Relaxed structures: Cu4Zn2SiGeS8

A uniaxial stress strained Cu4Zn2SiGeS8 along [010]. Positive strain is tensile. Indices refer to the conventional cell of the ordered crystal (C2). On the tetragonal axes of the simpler crystal in which Si and Ge aren't told apart, [010] is of the type <001>. The atoms and the rest of the lattice relaxed, so that the only stress is the imposed one.

Cu4Zn2SiGeS8 (C2), relaxed in HSE06 (VASP):
{"group": "C2", "cell": {"a": 7.546, "b": 10.464, "c": 7.553, "beta": 90.0}, "sites": [["Cu", "2a", 0, 0.0013, 0], ["Cu", "2b", 0, 0.4986, 0.5], ["Cu", "4c", 0.2492, 0.7499, 0.7478], ["Ge", "2a", 0, 0.5005, 0], ["S", "4c", 0.0016, 0.8817, 0.7327], ["S", "4c", 0.003, 0.3782, 0.242], ["S", "4c", 0.2334, 0.1168, 0.4977], ["S", "4c", 0.2415, 0.6235, 0.9977], ["Si", "2b", 0, 0.9994, 0.5], ["Zn", "4c", 0.2499, 0.2499, 0.7469]]}

Cu4Zn2SiGeS8 (C2), relaxed in r2SCAN (VASP):
{"group": "C2", "cell": {"a": 7.475, "b": 10.436, "c": 7.473, "beta": 90.02}, "sites": [["Cu", "2a", 0, 0.0012, 0], ["Cu", "2b", 0, 0.4979, 0.5], ["Cu", "4c", 0.2497, 0.7496, 0.7517], ["Ge", "2b", 0, 0.9998, 0.5], ["S", "4c", 0.0028, 0.619, 0.7638], ["S", "4c", 0.0039, 0.123, 0.2536], ["S", "4c", 0.2367, 0.3827, 0.0039], ["S", "4c", 0.2453, 0.8755, 0.5036], ["Si", "2a", 0, 0.5007, 0], ["Zn", "4c", 0.25, 0.7504, 0.2467]]}

Cu4Zn2SiGeS8 (C2), +1% uniaxial strain along [010], relaxed in HSE06 (VASP):
{"group": "C2", "cell": {"a": 7.522, "b": 10.563, "c": 7.529, "beta": 90.0}, "sites": [["Cu", "2a", 0, 0.0015, 0], ["Cu", "2b", 0, 0.4985, 0.5], ["Cu", "4c", 0.2492, 0.7499, 0.7477], ["Ge", "2a", 0, 0.5004, 0], ["S", "4c", 0.0017, 0.882, 0.7328], ["S", "4c", 0.003, 0.3783, 0.2421], ["S", "4c", 0.2336, 0.1166, 0.4977], ["S", "4c", 0.2415, 0.6234, 0.9977], ["Si", "2b", 0, 0.9995, 0.5], ["Zn", "4c", 0.2499, 0.2499, 0.7468]]}

Cu4Zn2SiGeS8 (C2), +1% uniaxial strain along [010], relaxed in PBEsol (VASP):
{"group": "C2", "cell": {"a": 7.392, "b": 10.502, "c": 7.392, "beta": 90.01}, "sites": [["Cu", "2a", 0, 0.0011, 0], ["Cu", "2b", 0, 0.4993, 0.5], ["Cu", "4c", 0.2495, 0.75, 0.7475], ["Ge", "2a", 0, 0.5002, 0], ["S", "4c", 0.0041, 0.8807, 0.7391], ["S", "4c", 0.0051, 0.3766, 0.249], ["S", "4c", 0.2397, 0.118, 0.4959], ["S", "4c", 0.2481, 0.6248, 0.9949], ["Si", "2b", 0, 0.9996, 0.5], ["Zn", "4c", 0.2499, 0.75, 0.2522]]}

Cu4Zn2SiGeS8 (C2), +1% uniaxial strain along [010], relaxed in r2SCAN (VASP):
{"group": "C2", "cell": {"a": 7.446, "b": 10.54, "c": 7.445, "beta": 90.03}, "sites": [["Cu", "2a", 0, 0.0013, 0], ["Cu", "2b", 0, 0.4979, 0.5], ["Cu", "4c", 0.2497, 0.7496, 0.7514], ["Ge", "2b", 0, 0.9998, 0.5], ["S", "4c", 0.0028, 0.6188, 0.7636], ["S", "4c", 0.0039, 0.1229, 0.2535], ["S", "4c", 0.2369, 0.3828, 0.0041], ["S", "4c", 0.2454, 0.8757, 0.5035], ["Si", "2a", 0, 0.5006, 0], ["Zn", "4c", 0.2499, 0.7505, 0.2464]]}

Cu4Zn2SiGeS8 (C2), +2% uniaxial strain along [010], relaxed in HSE06 (VASP):
{"group": "C2", "cell": {"a": 7.478, "b": 10.668, "c": 7.484, "beta": 90.0}, "sites": [["Cu", "2a", 0, 0.0013, 0], ["Cu", "2b", 0, 0.4986, 0.5], ["Cu", "4c", 0.2492, 0.7498, 0.7479], ["Ge", "2a", 0, 0.5004, 0], ["S", "4c", 0.0018, 0.8823, 0.7332], ["S", "4c", 0.0031, 0.3784, 0.2424], ["S", "4c", 0.234, 0.1164, 0.4976], ["S", "4c", 0.2417, 0.6232, 0.9977], ["Si", "2b", 0, 0.9996, 0.5], ["Zn", "4c", 0.2499, 0.7499, 0.2532]]}

Cu4Zn2SiGeS8 (C2), +2% uniaxial strain along [010], relaxed in PBEsol (VASP):
{"group": "C2", "cell": {"a": 7.364, "b": 10.606, "c": 7.365, "beta": 90.01}, "sites": [["Cu", "2a", 0, 0.0012, 0], ["Cu", "2b", 0, 0.4992, 0.5], ["Cu", "4c", 0.2495, 0.75, 0.7477], ["Ge", "2a", 0, 0.5002, 0], ["S", "4c", 0.0041, 0.8809, 0.7393], ["S", "4c", 0.0052, 0.3766, 0.2492], ["S", "4c", 0.2399, 0.1178, 0.4957], ["S", "4c", 0.2482, 0.6247, 0.995], ["Si", "2b", 0, 0.9996, 0.5], ["Zn", "4c", 0.2498, 0.75, 0.2523]]}

Cu4Zn2SiGeS8 (C2), +2% uniaxial strain along [010], relaxed in r2SCAN (VASP):
{"group": "C2", "cell": {"a": 7.418, "b": 10.644, "c": 7.418, "beta": 90.03}, "sites": [["Cu", "2a", 0, 0.0012, 0], ["Cu", "2b", 0, 0.4979, 0.5], ["Cu", "4c", 0.2497, 0.7495, 0.7512], ["Ge", "2b", 0, 0.9999, 0.5], ["S", "4c", 0.0028, 0.6185, 0.7634], ["S", "4c", 0.0039, 0.1228, 0.2534], ["S", "4c", 0.2371, 0.383, 0.0043], ["S", "4c", 0.2455, 0.8758, 0.5035], ["Si", "2a", 0, 0.5006, 0], ["Zn", "4c", 0.2499, 0.7506, 0.2462]]}

Cu4Zn2SiGeS8 (C2), +3% uniaxial strain along [010], relaxed in HSE06 (VASP):
{"group": "C2", "cell": {"a": 7.446, "b": 10.772, "c": 7.452, "beta": 90.0}, "sites": [["Cu", "2a", 0, 0.0012, 0], ["Cu", "2b", 0, 0.4987, 0.5], ["Cu", "4c", 0.2491, 0.7499, 0.7478], ["Ge", "2a", 0, 0.5003, 0], ["S", "4c", 0.0018, 0.8825, 0.7335], ["S", "4c", 0.0031, 0.3785, 0.2426], ["S", "4c", 0.2343, 0.1163, 0.4976], ["S", "4c", 0.2419, 0.623, 0.9975], ["Si", "2b", 0, 0.9996, 0.5], ["Zn", "4c", 0.2499, 0.7499, 0.253]]}

Cu4Zn2SiGeS8 (C2), +3% uniaxial strain along [010], relaxed in PBEsol (VASP):
{"group": "C2", "cell": {"a": 7.337, "b": 10.71, "c": 7.338, "beta": 90.01}, "sites": [["Cu", "2a", 0, 0.0012, 0], ["Cu", "2b", 0, 0.4992, 0.5], ["Cu", "4c", 0.2495, 0.75, 0.7478], ["Ge", "2a", 0, 0.5001, 0], ["S", "4c", 0.0042, 0.8811, 0.7395], ["S", "4c", 0.0052, 0.3766, 0.2493], ["S", "4c", 0.2401, 0.1177, 0.4956], ["S", "4c", 0.2482, 0.6245, 0.9949], ["Si", "2b", 0, 0.9997, 0.5], ["Zn", "4c", 0.2497, 0.75, 0.2524]]}

Cu4Zn2SiGeS8 (C2), +3% uniaxial strain along [010], relaxed in r2SCAN (VASP):
{"group": "C2", "cell": {"a": 7.391, "b": 10.748, "c": 7.392, "beta": 90.01}, "sites": [["Cu", "2a", 0, 0.0016, 0], ["Cu", "2b", 0, 0.4979, 0.5], ["Cu", "4c", 0.2498, 0.7499, 0.7515], ["Ge", "2b", 0, 0.9999, 0.5], ["S", "4c", 0.0031, 0.6182, 0.7633], ["S", "4c", 0.0041, 0.1228, 0.2533], ["S", "4c", 0.2375, 0.3831, 0.0039], ["S", "4c", 0.2455, 0.8759, 0.5035], ["Si", "2a", 0, 0.5004, 0], ["Zn", "4c", 0.2497, 0.7502, 0.2465]]}

Cu4Zn2SiGeS8 (C2), +3% uniaxial strain along [010], other dimensions held, relaxed in HSE06 (VASP):
{"group": "C2", "cell": {"a": 7.541, "b": 10.772, "c": 7.548, "beta": 90.0}, "sites": [["Cu", "2a", 0, 0.002, 0], ["Cu", "2b", 0, 0.498, 0.5], ["Cu", "4c", 0.2496, 0.7499, 0.7481], ["Ge", "2a", 0, 0.5003, 0], ["S", "4c", 0.0014, 0.8826, 0.7322], ["S", "4c", 0.0028, 0.3786, 0.2415], ["S", "4c", 0.233, 0.1161, 0.498], ["S", "4c", 0.2408, 0.6229, 0.9979], ["Si", "2b", 0, 0.9995, 0.5], ["Zn", "4c", 0.2499, 0.2499, 0.7469]]}

Cu4Zn2SiGeS8 (C2), +3% uniaxial strain along [010], other dimensions held, relaxed in PBEsol (VASP):
{"group": "C2", "cell": {"a": 7.42, "b": 10.71, "c": 7.421, "beta": 90.01}, "sites": [["Cu", "2a", 0, 0.0021, 0], ["Cu", "2b", 0, 0.4984, 0.5], ["Cu", "4c", 0.2499, 0.7499, 0.7476], ["Ge", "2a", 0, 0.5003, 0], ["S", "4c", 0.0041, 0.8812, 0.7387], ["S", "4c", 0.0052, 0.3767, 0.2487], ["S", "4c", 0.2394, 0.1174, 0.4957], ["S", "4c", 0.2476, 0.6247, 0.9951], ["Si", "2b", 0, 0.9995, 0.5], ["Zn", "4c", 0.25, 0.75, 0.2529]]}

Cu4Zn2SiGeS8 (C2), +3% uniaxial strain along [010], other dimensions held, relaxed in r2SCAN (VASP):
{"group": "C2", "cell": {"a": 7.474, "b": 10.748, "c": 7.473, "beta": 90.02}, "sites": [["Cu", "2a", 0, 0.002, 0], ["Cu", "2b", 0, 0.4972, 0.5], ["Cu", "4c", 0.2496, 0.2497, 0.2486], ["Ge", "2b", 0, 0.9998, 0.5], ["S", "4c", 0.0028, 0.6182, 0.7643], ["S", "4c", 0.0038, 0.1227, 0.254], ["S", "4c", 0.2364, 0.3833, 0.0036], ["S", "4c", 0.2448, 0.8759, 0.5036], ["Si", "2a", 0, 0.5005, 0], ["Zn", "4c", 0.2499, 0.7504, 0.2468]]}
